Relaxed structures from a DFT study of gaseous PH2Et; name: ethylphosphine

They can include metastable forms and fragments. An ion may have rearranged or come apart. Learned potentials proposed many of the starting structures.

The neutral form of PH2Et (2 C, 7 H and 1 P atoms, singlet), relaxed in ωB97X-D3(BJ):
10
pbc="F F F"
P 0.147 1.161 1.358
H 0.388 2.052 0.283
H 1.473 0.66 1.354
C 0.106 -0.608 -0.898
C -0.628 -0.202 0.376
H 1.119 -0.951 -0.67
H -0.416 -1.417 -1.419
H 0.19 0.238 -1.585
H -0.73 -1.055 1.054
H -1.649 0.122 0.148

The cation of PH2Et (2 C, 7 H and 1 P atoms, charge +1, doublet), relaxed in ωB97X-D3(BJ):
10
pbc="F F F"
P 0.246 1.088 1.165
H 0.343 2.253 0.391
H 1.54 0.722 1.566
C 0.103 -0.635 -0.931
C -0.653 -0.237 0.356
H 1.106 -1.007 -0.715
H -0.463 -1.441 -1.403
H 0.167 0.193 -1.638
H -0.727 -1.066 1.064
H -1.661 0.129 0.146
